Crystal record: CaInHF4 (P4/mmm)

This crystal was derived from CaGaHF4 (P4/mmm; itself a randomly generated crystal) by replacing Ga by In.

The geometry is from PBEsol (VASP, 520 eV cutoff) under symmetry constraints. Single-point runs followed with G0W0@PBE (VASP) and r2SCAN (GPAW). Values from the machine-learned potential PET-MAD-S 1.6 follow a separate relaxation.

Computing times, on virtual CPUs of a shared server
Method | k-points | One run
PBEsol (VASP) | 5×5×7 | not given
r2SCAN (GPAW) | 5×5×7 | 81 s on 2 CPUs
HSE06 (VASP) | 3×3×4 | not given
G0W0@PBE (VASP) | 2×2×3 | not given
PET-MAD-S 1.6 | n/a | under 1 s on 1 CPU
One run is the wall time to compute the 7-atom cell from scratch, at fixed geometry with those k-points, plus any analysis of its bands, orbitals and charges, which differs between methods.

A machine-learned potential finds that this structure, once disturbed, distorts and gains at least 86 meV per atom. The G0W0@PBE k-mesh misses a band edge, which was reached by a step of 0.53 eV along the PBEsol bands.

The crystal is tetragonal (P4/mmm). Its primitive cell in POSCAR format:
CaInHF4
1.0
5.506 0 0
0 5.506 0
0 0 3.4129
H F Ca In
1 4 1 1
Direct
0 0 0.5
0.7271 0.2729 0
0.2729 0.7271 0
0.7271 0.7271 0
0.2729 0.2729 0
0.5 0.5 0.5
0 0 0

Ca has 8 F at 2.46 Å; In has 4 F at 2.13 and 2 H at 1.71 Å.

Property | Method and value
Band gap (eV) | PBEsol gives 3.67, G0W0@PBE gives 6.72, r2SCAN gives 4.47
Formation energy (eV/atom) | PBEsol gives −2.479, PET-MAD-S 1.6 gives −2.701
Volume per atom (Å³) | PBEsol gives 14.78, PET-MAD-S 1.6 gives 14.81
Harmonic-mean electron mass (m_e) | PBEsol gives 1.253
Harmonic-mean hole mass (m_e) | PBEsol gives 2.09
Mean electronic permittivity | PBEsol gives 2.50
Highest TO phonon at Γ (cm⁻¹) | PBEsol gives 2479, PET-MAD-S 1.6 gives 2519

In PBEsol the gap is indirect; the conduction edge is mainly In s and F p.

At 0 K, PBEsol finds it unstable, with imaginary vibration at the zone centre (down to 173i cm⁻¹).